Relaxed crystal structures

Tl3Cu8S8 (I4/mmm), relaxed in r2SCAN+rVV10:
{"group": "I4/mmm", "cell": {"a": 3.718, "c": 50.522}, "sites": [["Tl", "2a", 0, 0, 0], ["Tl", "4e", 0, 0, 0.3663], ["Cu", "8g", 0, 0.5, 0.0667], ["Cu", "8g", 0, 0.5, 0.2007], ["S", "4e", 0, 0, 0.461], ["S", "4e", 0, 0, 0.0945], ["S", "4e", 0, 0, 0.1725], ["S", "4e", 0, 0, 0.2731]]}

Li5BiS4 (P21/m), relaxed in r2SCAN+rVV10:
{"group": "P2_1/m", "cell": {"a": 4.057, "b": 4.031, "c": 22.484, "beta": 91.05}, "sites": [["Li", "2e", 0.75, 0.25, 0.0001], ["Li", "2e", 0.7625, 0.25, 0.1256], ["Li", "2e", 0.7375, 0.25, 0.8742], ["Li", "2e", 0.7748, 0.25, 0.2523], ["Li", "2e", 0.7248, 0.25, 0.7482], ["S", "2e", 0.2563, 0.25, 0.0629], ["S", "2e", 0.2312, 0.25, 0.8116], ["S", "2e", 0.2805, 0.25, 0.3066], ["Bi", "2e", 0.2835, 0.25, 0.418], ["S", "2e", 0.2718, 0.25, 0.5653]]}

Li5BiS4 (R3m), relaxed in r2SCAN+rVV10:
{"group": "R3m", "cell": {"a": 4.007, "c": 79.529}, "sites": [["Li", "3a", 0, 0, 0.6768], ["Li", "3a", 0, 0, 0.0308], ["Li", "3a", 0, 0, 0.3847], ["Li", "3a", 0, 0, 0.739], ["Li", "3a", 0, 0, 0.0928], ["Li", "3a", 0, 0, 0.4471], ["Li", "3a", 0, 0, 0.8007], ["Li", "3a", 0, 0, 0.1553], ["Li", "3a", 0, 0, 0.2396], ["Li", "3a", 0, 0, 0.3234], ["Bi", "3a", 0, 0, 0.523], ["Bi", "3a", 0, 0, 0.6066], ["S", "3a", 0, 0, 0.0009], ["S", "3a", 0, 0, 0.7092], ["S", "3a", 0, 0, 0.4172], ["S", "3a", 0, 0, 0.1253], ["S", "3a", 0, 0, 0.8331], ["S", "3a", 0, 0, 0.2078], ["S", "3a", 0, 0, 0.9165], ["S", "3a", 0, 0, 0.2915]]}

Li5BiS4 (R-3m), relaxed in r2SCAN+rVV10:
{"group": "R-3m", "cell": {"a": 4.013, "c": 78.736}, "sites": [["Li", "6c", 0, 0, 0.6771], ["Li", "6c", 0, 0, 0.0312], ["Li", "6c", 0, 0, 0.3854], ["Li", "6c", 0, 0, 0.7394], ["Li", "6c", 0, 0, 0.0922], ["Bi", "6c", 0, 0, 0.8097], ["S", "3a", 0, 0, 0], ["S", "6c", 0, 0, 0.7082], ["S", "6c", 0, 0, 0.4167], ["S", "6c", 0, 0, 0.125], ["S", "3b", 0, 0, 0.5]]}

Tl2Cu8S7 (I-4m2), relaxed in r2SCAN+rVV10:
{"group": "I-4m2", "cell": {"a": 3.753, "c": 42.418}, "sites": [["Tl", "4e", 0, 0, 0.3283], ["Cu", "4f", 0, 0.5, 0.0279], ["Cu", "4f", 0, 0.5, 0.0952], ["Cu", "4f", 0, 0.5, 0.9085], ["Cu", "2c", 0, 0.5, 0.25], ["Cu", "2d", 0, 0.5, 0.75], ["S", "2a", 0, 0, 0], ["S", "4e", 0, 0, 0.4403], ["S", "4e", 0, 0, 0.125], ["S", "4e", 0, 0, 0.2173]]}
